Relaxed structures: monolayer PtS2 on AuAl2(111)

The learned potential PET-MAD placed the sheet on the contact. DFT then relaxed the sheet and the contact's outer planes.

The sheet on a slab of the contact (Al72Au36Pt13S26), relaxed in r2SCAN+rVV10:
147
Lattice="-3.5233 12.205 0 -8.8082 -9.1538 0 0 0 30.6951" pbc="T T F"
Al -7.634 -4.407 6.916
Al -4.698 -1.356 6.916
Al -8.808 -0.339 6.916
Al -1.762 1.695 6.916
Al -5.872 2.712 6.916
Al -9.983 3.729 6.916
Al -2.936 5.764 6.916
Al -7.047 6.781 6.916
Al -4.111 9.832 6.916
Au -8.221 -6.781 7.65
Au -5.285 -3.729 7.65
Au -9.395 -2.712 7.65
Au -2.349 -0.678 7.65
Au -6.459 0.339 7.65
Au -10.57 1.356 7.65
Au -3.523 3.39 7.65
Au -7.634 4.407 7.65
Au -4.698 7.459 7.65
Al -5.872 -6.102 8.528
Al -2.936 -3.051 8.528
Al -7.047 -2.034 8.528
Al 0 0 8.528
Al -4.111 1.017 8.528
Al -8.221 2.034 8.528
Al -1.174 4.068 8.528
Al -5.285 5.085 8.528
Al -2.349 8.137 8.528
Al -8.221 -6.781 10.236
Al -5.285 -3.729 10.236
Al -9.395 -2.712 10.236
Al -2.349 -0.678 10.236
Al -6.459 0.339 10.236
Al -10.57 1.356 10.236
Al -3.523 3.39 10.236
Al -7.634 4.407 10.236
Al -4.698 7.459 10.236
Au -5.872 -6.103 11.157
Au -2.936 -3.051 11.157
Au -7.047 -2.034 11.157
Au 0 0 11.157
Au -4.111 1.017 11.157
Au -8.221 2.034 11.157
Au -1.174 4.068 11.157
Au -5.285 5.085 11.157
Au -2.349 8.137 11.157
Al -7.634 -4.407 12.01
Al -4.698 -1.356 12.01
Al -8.808 -0.339 12.01
Al -1.762 1.695 12.01
Al -5.872 2.712 12.01
Al -9.983 3.729 12.01
Al -2.936 5.764 12.01
Al -7.047 6.781 12.01
Al -4.111 9.832 12.01
Al -5.872 -6.103 13.743
Al -2.936 -3.051 13.743
Al -7.047 -2.034 13.743
Al 0 0 13.743
Al -4.111 1.017 13.743
Al -8.221 2.034 13.743
Al -1.174 4.068 13.743
Al -5.285 5.085 13.743
Al -2.349 8.137 13.743
Au -7.634 -4.407 14.633
Au -4.698 -1.356 14.633
Au -8.808 -0.339 14.633
Au -1.762 1.695 14.633
Au -5.872 2.712 14.633
Au -9.983 3.729 14.633
Au -2.936 5.764 14.633
Au -7.047 6.781 14.633
Au -4.111 9.832 14.633
Al -8.221 -6.781 15.436
Al -5.285 -3.729 15.436
Al -9.395 -2.712 15.436
Al -2.349 -0.678 15.436
Al -6.459 0.339 15.436
Al -10.57 1.356 15.436
Al -3.523 3.39 15.436
Al -7.634 4.407 15.436
Al -4.698 7.459 15.436
Al -4.671 -1.343 17.25
Al -8.811 -0.369 17.249
Al -7.585 -4.471 17.278
Al -1.739 1.766 17.278
Al -5.889 2.734 17.252
Al -10.058 3.707 17.271
Al -2.914 5.773 17.261
Al -7.048 6.755 17.259
Al -4.137 9.84 17.258
Au -5.256 -3.732 18.007
Au -9.345 -2.77 17.985
Au -2.325 -0.606 17.994
Au -6.458 0.342 17.951
Au -10.59 1.324 18
Au -3.53 3.417 18.015
Au -7.712 4.39 17.987
Au -8.222 -6.789 18.114
Au -4.699 7.456 18.083
Al -7.001 -2.025 18.75
Al -8.244 1.987 18.748
Al -2.953 -2.958 18.833
Al -11.072 -1.057 18.819
Al -4.144 1.058 18.765
Al -5.361 5.031 18.831
Al -9.95 -5.03 18.992
Al -0.045 -0.023 18.977
Al -9.362 6.048 18.991
S -4.801 -4.862 21.015
S -3.059 -1.855 20.977
S -6.582 -1.72 21.038
S -10.152 -1.512 20.991
S -4.661 1.343 21.044
S -8.262 1.472 21.038
S -6.3 4.459 20.976
S -2.854 4.465 21.036
S -3.076 10.658 21.023
S -8.338 -4.708 21.071
S -1.215 1.339 21.092
S -9.979 4.477 21.071
S -4.744 7.49 21.05
Pt -6.503 0.364 22.249
Pt -4.805 -2.772 22.287
Pt -8.326 -2.671 22.314
Pt -2.969 0.322 22.331
Pt -10.072 0.464 22.287
Pt -4.643 3.413 22.3
Pt -8.226 3.458 22.317
Pt -6.479 6.434 22.294
Pt -2.971 6.516 22.312
Pt -4.792 9.52 22.303
Pt -6.526 -5.767 22.397
Pt -1.195 3.417 22.406
Pt -11.812 3.451 22.402
S -4.784 -0.71 23.522
S -8.295 -0.588 23.519
S -6.436 2.391 23.524
S -6.562 -3.722 23.593
S -10.044 -3.636 23.612
S -1.272 -0.691 23.614
S -2.944 2.377 23.614
S -10.021 2.456 23.593
S -8.203 5.433 23.602
S -4.685 5.449 23.561
S -6.554 8.447 23.55
S -3.008 8.587 23.559
S -8.272 -6.75 23.682
